Relaxed structures: Cmcm Zr3AlN(001) on Imma Zn2SnO4(010) [spinel (110)]

5 cells of Zr3AlN(001) on 2 of Zn2SnO4(010), with [5-10] along [10-1]; the film is strained by +3.8% and +3.1% in the plane and −2.5% along its normal. The learned potential PET-MAD placed the film on the substrate, for up to three pairs of terminations. DFT then relaxed up to 6 Å on each side of the interface, with the rest of the substrate held and the rest of the film rigid, and the same atoms of each slab alone.

The interface (15 Al, 15 N, 128 O, 32 Sn, 64 Zn and 45 Zr atoms), relaxed in r2SCAN+rVV10:
299
Lattice="5.9844 8.6596 0 -5.9844 8.6596 0 0 0 50.4" pbc="T T F"
O -1.537 4.571 6.844
O 1.538 4.571 6.846
O -4.531 8.418 6.844
O -1.456 8.416 6.845
O 1.453 8.418 6.844
O 4.529 8.416 6.845
O -1.537 13.231 6.844
O 1.538 13.231 6.846
Zn -4.488 6.496 7.083
Zn -1.495 6.494 7.081
Zn 1.496 6.496 7.083
Zn -1.495 15.153 7.081
Zn 0.001 3.574 7.276
Zn -2.993 9.413 7.275
Zn 2.992 9.413 7.275
Zn 0.001 12.234 7.276
Sn 0 0.033 8.236
Sn 0 8.693 8.236
Sn -2.99 12.953 8.236
Sn 2.994 12.953 8.236
O -0.001 2.065 8.421
O -2.991 6.356 8.394
O 2.993 6.356 8.394
O 0.001 6.633 8.395
O -0.001 10.725 8.421
O -2.993 10.922 8.422
O 2.991 10.922 8.422
O 0.001 15.292 8.395
Zn -1.496 2.165 9.936
Zn 1.496 2.165 9.936
O -1.6 4.269 9.883
O 1.601 4.268 9.882
O -4.593 8.72 9.883
O -1.391 8.72 9.882
O 1.391 8.72 9.883
O 4.593 8.72 9.882
Zn -1.496 10.824 9.936
Zn 1.496 10.824 9.936
O -1.6 12.928 9.883
O 1.6 12.928 9.882
Zn 0 5.482 9.97
Zn -2.992 7.506 9.969
Zn 2.993 7.506 9.969
Zn 0 14.142 9.97
Sn 0 0 11.442
O -0.002 2.042 11.362
Sn -2.992 4.33 11.442
Sn 2.992 4.33 11.442
Sn 0 8.66 11.442
O -0.002 10.702 11.362
O -2.993 10.947 11.363
O 2.991 10.947 11.363
O -2.992 6.368 11.547
O 2.992 6.368 11.547
O 0 6.622 11.547
O 0 15.281 11.547
Zn 0 3.108 13.001
O -1.593 4.335 13.001
O 1.593 4.335 13.001
Zn -4.488 6.495 13.001
Zn -1.496 6.495 13.001
Zn 1.496 6.495 13.001
Zn 4.488 6.495 13.001
O -4.585 8.654 13.001
O -1.399 8.654 13.001
O 1.399 8.654 13.001
O 4.585 8.654 13.001
Zn -2.992 9.882 13.001
Zn 2.992 9.882 13.001
Zn 0 11.768 13.001
O -1.593 12.995 13.001
O 1.593 12.995 13.001
O -2.992 6.368 14.454
O 2.992 6.368 14.454
O 0 6.622 14.454
O 0 15.281 14.454
Sn 0 0 14.56
Sn -2.992 4.33 14.56
Sn 2.992 4.33 14.56
Sn 0 8.66 14.56
O 0 2.038 14.665
O 0 10.698 14.665
O -2.992 10.951 14.665
O 2.992 10.951 14.665
Zn -1.496 2.165 16.119
Zn 1.496 2.165 16.119
O -1.593 4.324 16.119
O 1.593 4.324 16.119
Zn 0 5.552 16.119
Zn -2.992 7.438 16.119
Zn 2.992 7.438 16.119
O -4.585 8.665 16.119
O -1.399 8.665 16.119
O 1.399 8.665 16.119
O 4.585 8.665 16.119
Zn -1.496 10.825 16.119
Zn 1.496 10.825 16.119
O -1.593 12.984 16.119
O 1.593 12.984 16.119
Zn 0 14.211 16.119
O 0 2.038 17.572
O 0 10.698 17.572
O -2.992 10.951 17.572
O 2.992 10.951 17.572
Sn 0 0 17.678
Sn -2.992 4.33 17.678
Sn 2.992 4.33 17.678
Sn 0 8.66 17.678
O -2.992 6.368 17.783
O 2.992 6.368 17.783
O 0 6.622 17.783
O 0 15.281 17.783
Zn 0 3.108 19.237
O -1.593 4.335 19.237
O 1.593 4.335 19.237
Zn -4.488 6.495 19.237
Zn -1.496 6.495 19.237
Zn 1.496 6.495 19.237
Zn 4.488 6.495 19.237
O -4.585 8.654 19.237
O -1.399 8.654 19.237
O 1.399 8.654 19.237
O 4.585 8.654 19.237
Zn -2.992 9.882 19.237
Zn 2.992 9.882 19.237
Zn 0 11.768 19.237
O -1.593 12.995 19.237
O 1.593 12.995 19.237
O -2.992 6.368 20.69
O 2.992 6.368 20.69
O 0 6.622 20.69
O 0 15.281 20.69
Sn 0 0 20.796
Sn -2.992 4.33 20.796
Sn 2.992 4.33 20.796
Sn 0 8.66 20.796
O 0 2.038 20.901
O 0 10.698 20.901
O -2.992 10.951 20.901
O 2.992 10.951 20.901
Zn -1.496 2.165 22.355
Zn 1.496 2.165 22.355
O -1.593 4.324 22.355
O 1.593 4.324 22.355
Zn 0 5.552 22.355
Zn -2.992 7.438 22.355
Zn 2.992 7.438 22.355
O -4.585 8.665 22.355
O -1.399 8.665 22.355
O 1.399 8.665 22.355
O 4.585 8.665 22.355
Zn -1.496 10.825 22.355
Zn 1.496 10.825 22.355
O -1.593 12.984 22.355
O 1.593 12.984 22.355
Zn 0 14.211 22.355
O 0 2.038 23.808
O 0 10.698 23.808
O -2.992 10.951 23.808
O 2.992 10.951 23.808
Sn 0 0 23.914
Sn -2.992 4.33 23.914
Sn 2.992 4.33 23.914
Sn 0 8.66 23.914
O -2.992 6.368 24.019
O 2.992 6.368 24.019
O 0 6.622 24.019
O 0 15.281 24.019
Zn 0.012 3.133 25.414
Zn 1.491 6.482 25.437
Zn -3.01 9.825 25.432
Zn 0.017 11.799 25.429
O -1.587 4.335 25.458
O 1.597 4.341 25.475
Zn -1.499 6.525 25.452
Zn 4.48 6.51 25.478
O -4.616 8.639 25.485
O 4.598 8.647 25.489
O -1.353 8.673 25.487
O 1.429 8.652 25.471
Zn 3.021 9.886 25.491
O -1.591 12.999 25.472
O 1.595 13.008 25.464
Zn 1.477 15.171 25.454
O -3.004 6.399 26.831
O 2.954 6.353 26.894
O 0.009 6.617 26.929
Sn -2.975 4.361 27.008
Sn 0.085 8.658 27.04
Sn -2.988 12.988 27.039
O -0.041 15.29 27.019
O 0.004 2.08 27.077
Sn 5.957 8.667 27.104
O 0.126 10.722 27.126
O -3.021 10.944 27.077
O 2.958 10.969 27.194
Zn -1.463 10.864 28.282
Zn -1.404 2.358 28.442
Zn 0.11 5.313 28.402
O -1.505 8.869 28.386
O 4.324 8.889 28.437
Zn 1.448 2.137 28.514
O -1.58 4.322 28.538
Zn -3.11 7.556 28.454
O -4.589 8.802 28.542
O -1.494 12.829 28.518
Zn 2.866 7.379 28.612
Zn 1.504 10.904 28.628
O 1.716 13.023 28.563
Zn 0.072 14.102 28.562
O 1.723 4.162 28.667
O 1.234 8.625 28.763
O -0.104 2.046 30.117
Sn -3.021 5.367 30.055
Sn -0.585 8.125 30.124
Sn 3.284 5.13 30.167
O 0.122 6.197 30.156
Sn 4.915 8.818 30.418
O 0.932 11.178 30.49
O 0.709 14.419 30.547
O 3.255 9.93 31.237
O 1.92 7.641 31.805
O -3.229 10.69 31.798
Zr 1.231 9.643 31.85
Zr 0.487 12.726 31.861
Zr 0.8 2.408 31.994
O -3.297 7.515 32.039
Zr 0.745 5.835 32.098
Zr 0.674 15.95 32.081
N -0.688 4.111 32.642
N 5.492 9.353 32.706
N -0.603 10.85 32.702
N -0.911 14.47 32.73
Zr -2.098 9.191 32.842
Zr -2.336 12.539 32.816
N -0.698 7.261 32.864
Zr 3.889 11.021 32.89
Zr -2.217 5.793 32.964
Zr 3.612 7.386 32.961
Al 2.177 12.685 34.676
Zr -0.126 0.588 34.795
Zr -0.093 3.987 34.815
Al 2.232 5.696 34.782
Al -3.858 7.473 34.848
Zr -0.054 7.539 34.838
Al 2.287 9.333 34.773
Al -3.78 10.938 34.844
Zr -0.111 10.96 34.758
Zr -0.173 14.381 34.772
Zr -2.21 5.774 36.5
Zr 3.772 7.488 36.527
Zr -2.201 9.217 36.502
Zr 3.782 10.978 36.552
Zr -2.199 12.669 36.552
N -0.734 4.029 36.988
N -0.734 7.493 36.988
N 5.25 9.225 36.988
N -0.734 10.957 36.988
N -0.734 14.421 36.988
Zr 0.746 2.299 37.403
Zr 0.746 5.763 37.403
Zr 0.746 9.226 37.403
Zr 0.746 12.69 37.403
Zr 0.746 16.154 37.403
Zr -1.339 4.033 39.176
Al 2.32 4.03 39.155
Al -3.664 5.762 39.155
Zr -1.339 7.497 39.176
Al 2.32 7.494 39.155
Al -3.664 9.226 39.155
Zr 4.646 9.229 39.176
Zr -1.339 10.961 39.176
Al 2.32 10.958 39.155
Zr -1.338 14.424 39.176
Zr 0.748 2.3 40.937
Zr 0.749 5.763 40.937
Zr 0.748 9.227 40.937
Zr 0.749 12.691 40.937
Zr 0.749 16.155 40.937
N -0.722 4.033 41.328
N -0.722 7.497 41.328
N 5.263 9.229 41.328
N -0.722 10.961 41.328
N -0.722 14.425 41.328
Zr -2.245 5.764 41.758
Zr 3.739 7.496 41.758
Zr -2.245 9.228 41.758
Zr 3.739 10.96 41.758
Zr -2.245 12.692 41.758
Zr -0.193 0.568 43.415
Zr -0.193 4.032 43.415
Zr -0.193 7.496 43.415
Zr -0.193 10.96 43.415
Zr -0.193 14.424 43.415
Al 2.217 5.761 43.575
Al -3.767 7.493 43.575
Al 2.217 9.225 43.575
Al -3.767 10.957 43.575
Al 2.217 12.689 43.575

The strained slab of Cmcm Zr3AlN(001) alone (15 Al, 15 N and 45 Zr atoms), relaxed in r2SCAN+rVV10:
75
Lattice="5.9844 8.6596 0 -5.9844 8.6596 0 0 0 25.6" pbc="T T F"
Zr 0.818 2.303 7.152
Zr 0.818 5.766 7.152
Zr -5.167 7.499 7.152
Zr 0.817 9.23 7.152
Zr 0.817 12.694 7.152
N -0.589 4.036 7.374
N -0.588 7.5 7.374
N 5.396 9.232 7.374
N -0.589 10.964 7.374
N -0.589 14.428 7.374
Zr -2.07 5.77 7.847
Zr 3.914 7.502 7.848
Zr -2.071 9.234 7.847
Zr 3.914 10.966 7.847
Zr -2.071 12.698 7.848
Al 2.306 5.769 9.611
Al -3.678 7.5 9.611
Al 2.306 9.232 9.611
Al -3.678 10.964 9.611
Al 2.306 12.696 9.611
Zr -0.06 0.572 9.659
Zr -0.06 4.036 9.659
Zr -0.06 7.5 9.659
Zr -0.06 10.964 9.659
Zr -0.06 14.428 9.659
Zr -2.153 5.768 11.422
Zr 3.831 7.5 11.422
Zr -2.153 9.232 11.422
Zr 3.831 10.964 11.422
Zr -2.153 12.696 11.422
N -0.67 4.036 11.84
N -0.671 7.5 11.84
N 5.314 9.232 11.84
N -0.671 10.963 11.84
N -0.671 14.427 11.84
Zr 0.809 2.305 12.255
Zr 0.809 5.769 12.255
Zr -5.175 7.501 12.255
Zr 0.809 9.233 12.255
Zr 0.809 12.697 12.255
Zr -1.275 4.04 14.028
Al 2.384 4.037 14.007
Al -3.601 5.769 14.007
Zr -1.275 7.503 14.028
Al 2.384 7.501 14.007
Al -3.601 9.233 14.007
Zr 4.71 9.235 14.028
Zr -1.275 10.967 14.028
Al 2.384 10.964 14.007
Zr -1.275 14.431 14.028
Zr 0.812 2.306 15.789
Zr 0.812 5.77 15.789
Zr -5.172 7.502 15.789
Zr 0.812 9.234 15.789
Zr 0.812 12.698 15.789
N -0.658 4.04 16.179
N -0.658 7.504 16.179
N 5.326 9.236 16.179
N -0.658 10.968 16.179
N -0.658 14.431 16.179
Zr -2.182 5.771 16.61
Zr 3.803 7.503 16.61
Zr -2.182 9.235 16.61
Zr 3.803 10.967 16.61
Zr -2.182 12.699 16.61
Zr -0.13 0.575 18.267
Zr -0.129 4.039 18.267
Zr -0.13 7.503 18.267
Zr -0.13 10.966 18.267
Zr -0.13 14.43 18.267
Al 2.281 5.768 18.427
Al -3.704 7.5 18.427
Al 2.281 9.232 18.427
Al -3.704 10.964 18.427
Al 2.281 12.695 18.427

The interface (15 Al, 15 N, 128 O, 32 Sn, 64 Zn and 45 Zr atoms), relaxed in r2SCAN+rVV10:
299
Lattice="5.9844 8.6596 0 -5.9844 8.6596 0 0 0 50.4" pbc="T T F"
O -1.537 4.571 7.041
O 1.538 4.571 7.043
O -4.531 8.418 7.042
O -1.456 8.416 7.043
O 1.453 8.418 7.042
O 4.529 8.416 7.043
O -1.537 13.231 7.041
O 1.538 13.231 7.043
Zn -4.488 6.496 7.28
Zn -1.495 6.494 7.278
Zn 1.496 6.496 7.28
Zn -1.495 15.153 7.278
Zn 0.001 3.574 7.473
Zn -2.993 9.413 7.473
Zn 2.992 9.413 7.473
Zn 0.001 12.234 7.473
Sn 0 0.033 8.433
Sn 0 8.693 8.433
Sn -2.99 12.953 8.433
Sn 2.994 12.953 8.433
O -0.001 2.065 8.619
O -2.991 6.356 8.592
O 2.993 6.356 8.592
O 0.001 6.633 8.592
O -0.001 10.725 8.619
O -2.993 10.922 8.619
O 2.991 10.922 8.619
O 0.001 15.292 8.592
Zn -1.496 2.165 10.133
Zn 1.496 2.165 10.133
O -1.6 4.269 10.081
O 1.601 4.268 10.079
O -4.593 8.72 10.08
O -1.391 8.72 10.079
O 1.391 8.72 10.08
O 4.593 8.72 10.079
Zn -1.496 10.824 10.133
Zn 1.496 10.824 10.133
O -1.6 12.928 10.081
O 1.6 12.928 10.079
Zn 0 5.482 10.167
Zn -2.992 7.506 10.166
Zn 2.993 7.506 10.166
Zn 0 14.142 10.167
Sn 0 0 11.639
O -0.002 2.042 11.559
Sn -2.992 4.33 11.639
Sn 2.992 4.33 11.639
Sn 0 8.66 11.639
O -0.002 10.702 11.559
O -2.993 10.947 11.56
O 2.991 10.947 11.56
O -2.992 6.368 11.745
O 2.992 6.368 11.745
O 0 6.622 11.745
O 0 15.281 11.745
Zn 0 3.108 13.198
O -1.593 4.335 13.198
O 1.593 4.335 13.198
Zn -4.488 6.495 13.198
Zn -1.496 6.495 13.198
Zn 1.496 6.495 13.198
Zn 4.488 6.495 13.198
O -4.585 8.654 13.198
O -1.399 8.654 13.198
O 1.399 8.654 13.198
O 4.585 8.654 13.198
Zn -2.992 9.882 13.198
Zn 2.992 9.882 13.198
Zn 0 11.768 13.198
O -1.593 12.995 13.198
O 1.593 12.995 13.198
O -2.992 6.368 14.652
O 2.992 6.368 14.652
O 0 6.622 14.652
O 0 15.281 14.652
Sn 0 0 14.757
Sn -2.992 4.33 14.757
Sn 2.992 4.33 14.757
Sn 0 8.66 14.757
O 0 2.038 14.863
O 0 10.698 14.863
O -2.992 10.951 14.863
O 2.992 10.951 14.863
Zn -1.496 2.165 16.316
Zn 1.496 2.165 16.316
O -1.593 4.324 16.316
O 1.593 4.324 16.316
Zn 0 5.552 16.316
Zn -2.992 7.438 16.316
Zn 2.992 7.438 16.316
O -4.585 8.665 16.316
O -1.399 8.665 16.316
O 1.399 8.665 16.316
O 4.585 8.665 16.316
Zn -1.496 10.825 16.316
Zn 1.496 10.825 16.316
O -1.593 12.984 16.316
O 1.593 12.984 16.316
Zn 0 14.211 16.316
O 0 2.038 17.77
O 0 10.698 17.77
O -2.992 10.951 17.77
O 2.992 10.951 17.77
Sn 0 0 17.875
Sn -2.992 4.33 17.875
Sn 2.992 4.33 17.875
Sn 0 8.66 17.875
O -2.992 6.368 17.981
O 2.992 6.368 17.981
O 0 6.622 17.981
O 0 15.281 17.981
Zn 0 3.108 19.434
O -1.593 4.335 19.434
O 1.593 4.335 19.434
Zn -4.488 6.495 19.434
Zn -1.496 6.495 19.434
Zn 1.496 6.495 19.434
Zn 4.488 6.495 19.434
O -4.585 8.654 19.434
O -1.399 8.654 19.434
O 1.399 8.654 19.434
O 4.585 8.654 19.434
Zn -2.992 9.882 19.434
Zn 2.992 9.882 19.434
Zn 0 11.768 19.434
O -1.593 12.995 19.434
O 1.593 12.995 19.434
O -2.992 6.368 20.887
O 2.992 6.368 20.887
O 0 6.622 20.887
O 0 15.281 20.887
Sn 0 0 20.993
Sn -2.992 4.33 20.993
Sn 2.992 4.33 20.993
Sn 0 8.66 20.993
O 0 2.038 21.099
O 0 10.698 21.099
O -2.992 10.951 21.099
O 2.992 10.951 21.099
Zn -1.496 2.165 22.552
Zn 1.496 2.165 22.552
O -1.593 4.324 22.552
O 1.593 4.324 22.552
Zn 0 5.552 22.552
Zn -2.992 7.438 22.552
Zn 2.992 7.438 22.552
O -4.585 8.665 22.552
O -1.399 8.665 22.552
O 1.399 8.665 22.552
O 4.585 8.665 22.552
Zn -1.496 10.825 22.552
Zn 1.496 10.825 22.552
O -1.593 12.984 22.552
O 1.593 12.984 22.552
Zn 0 14.211 22.552
O 0 2.038 24.006
O 0 10.698 24.006
O -2.992 10.951 24.006
O 2.992 10.951 24.006
Sn 0 0 24.111
Sn -2.992 4.33 24.111
Sn 2.992 4.33 24.111
Sn 0 8.66 24.111
O -2.992 6.368 24.216
O 2.992 6.368 24.216
O 0 6.622 24.216
O 0 15.281 24.216
Zn -1.522 6.489 25.631
Zn 1.522 6.485 25.638
O -1.437 8.674 25.624
O 1.417 8.673 25.623
Zn 0.019 11.796 25.648
Zn -1.465 15.129 25.643
Zn -0.002 3.132 25.654
O 1.63 4.319 25.711
O -1.602 4.354 25.692
O -4.564 8.648 25.656
O 4.606 8.65 25.679
Zn -3.012 9.926 25.692
Zn 3.026 9.894 25.654
O -1.59 12.973 25.671
O 1.617 13.011 25.708
Zn 1.504 15.138 25.684
O -0.002 6.689 27.02
O 3.045 6.349 27.061
Sn -0.021 8.737 27.11
O 0.016 15.277 27.132
O -2.99 6.364 27.187
Sn -5.937 8.677 27.2
O 0.027 2.051 27.332
O -0.005 10.743 27.325
O 3.069 10.937 27.319
Sn -2.925 12.973 27.298
Sn 2.985 12.984 27.323
O -3.017 10.912 27.453
Zn -0.132 5.321 28.303
Zn 3.115 7.563 28.537
O 1.476 8.671 28.553
Zn 1.592 10.727 28.642
Zn -0.09 14.003 28.646
O 1.53 4.455 28.7
O -1.31 8.697 28.696
Zn 1.488 2.221 28.765
O -1.615 4.322 28.788
Zn -2.871 7.462 28.789
O -4.514 8.62 28.754
O 4.718 8.676 28.788
O -1.616 12.844 28.829
O 1.526 12.824 28.842
Zn -1.381 2.311 28.869
Zn -1.46 10.852 28.938
Sn 0.192 8.417 30.135
O 0.208 2.327 30.243
O 3.083 10.725 30.228
O 2.862 6.822 30.321
O 0.229 10.488 30.322
Sn 0.13 16.973 30.278
O -0.103 14.911 30.436
Sn 2.062 4.952 30.673
O -2.523 10.375 30.742
O -2.528 7.106 30.767
Sn 2.128 12.605 30.873
O 0.093 5.747 31.024
Zr -1.763 5.531 31.943
Al 0.447 2.804 31.96
Zr -2.597 8.781 32.036
Zr 3.698 10.376 32.148
Al 0.428 10.507 32.149
Zr -2.193 11.91 32.145
Al 0.086 14.097 32.068
Zr 3.671 7.066 32.194
Al 0.505 7.099 32.36
Al -5.683 8.825 32.714
Zr 1.869 12.312 33.808
Zr 1.881 5.211 34.016
Zr -4.141 6.941 34.12
Zr 1.902 8.778 34.097
N -2.592 5.276 34.219
Zr -4.083 10.512 34.186
N 3.325 6.979 34.431
N -2.648 8.72 34.36
N 3.357 10.52 34.375
N -2.584 12.206 34.364
Zr -1.143 3.545 34.613
Zr -1.134 10.425 34.623
Zr -1.162 7.006 34.664
Zr -1.152 13.956 34.689
Zr 4.753 8.708 34.928
Al 0.378 5.239 36.542
Al 0.408 12.207 36.507
Al 0.393 1.86 36.607
Zr -3.169 5.259 36.563
Zr 2.719 6.967 36.604
Zr -3.196 8.718 36.592
Al 0.379 8.753 36.567
Zr 2.759 10.531 36.57
Zr -3.154 12.219 36.581
Al 0.428 15.632 36.605
Zr -1.156 3.543 38.356
Zr -1.156 7.007 38.356
Zr 4.829 8.739 38.356
Zr -1.156 10.471 38.356
Zr -1.156 13.935 38.356
N -2.634 5.275 38.765
N 3.35 7.007 38.765
N -2.634 8.739 38.765
N 3.35 10.471 38.765
N -2.634 12.203 38.765
Zr 1.873 5.273 39.194
Zr -4.111 7.005 39.194
Zr 1.873 8.737 39.194
Zr -4.111 10.469 39.194
Zr 1.873 12.2 39.194
Zr -2.013 5.275 40.926
Zr 3.972 7.007 40.926
Zr -2.013 8.739 40.926
Zr 3.972 10.471 40.926
Zr -2.013 12.203 40.926
Al 0.329 3.54 40.989
Al 0.329 7.004 40.989
Al -5.655 8.736 40.989
Al 0.329 10.467 40.989
Al 0.329 13.931 40.989
Zr 1.935 5.278 42.731
Zr -4.05 7.01 42.731
Zr 1.935 8.742 42.731
Zr -4.05 10.474 42.731
Zr 1.935 12.206 42.731
N -2.537 5.274 43.204
N 3.448 7.006 43.204
N -2.537 8.738 43.204
N 3.448 10.47 43.204
N -2.537 12.202 43.204
Zr -1.156 3.537 43.433
Zr -1.156 7.001 43.433
Zr 4.828 8.733 43.433
Zr -1.156 10.465 43.433
Zr -1.156 13.929 43.433

The strained slab of Cmcm Zr3AlN(001) alone (15 Al, 15 N and 45 Zr atoms), relaxed in r2SCAN+rVV10:
75
Lattice="5.9844 8.6596 0 -5.9844 8.6596 0 0 0 25.6" pbc="T T F"
Al 0.334 3.534 7.146
Al 0.334 6.998 7.146
Al -5.651 8.728 7.146
Al 0.334 10.46 7.146
Al 0.334 13.927 7.146
Zr -2.05 5.266 7.3
Zr 3.933 6.998 7.301
Zr -2.05 8.729 7.301
Zr 3.934 10.461 7.3
Zr -2.049 12.193 7.301
Zr 1.912 5.265 8.949
Zr -4.072 6.997 8.95
Zr 1.912 8.729 8.95
Zr -4.072 10.461 8.949
Zr 1.912 12.193 8.949
N -2.551 5.265 9.399
N 3.434 6.997 9.4
N -2.551 8.729 9.4
N 3.434 10.461 9.399
N -2.551 12.193 9.399
Zr -1.089 3.534 9.804
Zr -1.089 6.997 9.804
Zr 4.896 8.729 9.804
Zr -1.089 10.461 9.804
Zr -1.089 13.925 9.804
Al 0.51 1.802 11.567
Zr -3.152 5.265 11.573
Al 0.51 5.265 11.567
Zr 2.832 6.997 11.573
Zr -3.152 8.729 11.573
Al 0.51 8.729 11.567
Zr 2.832 10.461 11.573
Zr -3.153 12.193 11.573
Al 0.51 12.193 11.567
Al 0.51 15.657 11.567
Zr -1.077 3.534 13.345
Zr -1.076 6.998 13.345
Zr 4.908 8.729 13.345
Zr -1.077 10.461 13.345
Zr -1.076 13.925 13.345
N -2.555 5.266 13.755
N 3.429 6.998 13.755
N -2.555 8.73 13.755
N 3.429 10.462 13.755
N -2.555 12.194 13.755
Zr 1.952 5.263 14.184
Zr -4.032 6.995 14.184
Zr 1.952 8.727 14.184
Zr -4.032 10.459 14.184
Zr 1.952 12.191 14.184
Zr -1.933 5.266 15.916
Zr 4.051 6.998 15.916
Zr -1.933 8.73 15.916
Zr 4.051 10.461 15.916
Zr -1.934 12.193 15.916
Al 0.408 3.53 15.979
Al 0.408 6.994 15.979
Al -5.576 8.726 15.979
Al 0.408 10.458 15.979
Al 0.408 13.922 15.979
Zr 2.014 5.269 17.721
Zr -3.971 7.001 17.721
Zr 2.014 8.732 17.721
Zr -3.97 10.464 17.721
Zr 2.014 12.196 17.721
N -2.458 5.265 18.194
N 3.527 6.997 18.194
N -2.457 8.729 18.194
N 3.527 10.46 18.194
N -2.458 12.192 18.194
Zr -1.077 3.528 18.422
Zr -1.077 6.992 18.422
Zr 4.907 8.723 18.422
Zr -1.077 10.455 18.422
Zr -1.077 13.919 18.422
